Relaxed crystal structures

CuNiAsO4 (P-1), relaxed in r2SCAN+U:
{"group": "P-1", "cell": {"a": 5.024, "b": 4.974, "c": 9.256, "alpha": 92.07, "beta": 105.6, "gamma": 120.21}, "sites": [["Cu", "1b", 0, 0, 0.5], ["Cu", "1f", 0.5, 0, 0.5], ["Ni", "2i", 0.333, 0.6666, -0.0002], ["As", "2i", 0.1361, 0.082, 0.1913], ["O", "2i", 0.2814, 0.1729, 0.3894], ["O", "2i", 0.4204, 0.0584, 0.1365], ["O", "2i", 0.0971, 0.3846, 0.1367], ["O", "2i", 0.7703, 0.7329, 0.1356]]}

Cu2Ni2Mo3O12 (C2/c), relaxed in r2SCAN+U:
{"group": "C2/c", "cell": {"a": 16.547, "b": 9.43, "c": 9.201, "beta": 128.47}, "sites": [["Cu", "8f", 0.3354, 0.2342, 0.5281], ["Ni", "8f", 0.1224, 0.2514, 0.0976], ["Mo", "4e", 0, 0.0371, 0.25], ["Mo", "8f", 0.3568, 0.1007, 0.2395], ["O", "8f", 0.1595, 0.4128, 0.2789], ["O", "8f", 0.4285, 0.4294, 0.0536], ["O", "8f", 0.2729, 0.177, 0.2851], ["O", "8f", 0.3271, 0.1553, 0.0302], ["O", "8f", 0.4835, 0.1511, 0.4188], ["O", "8f", 0.0893, 0.1522, 0.2547]]}
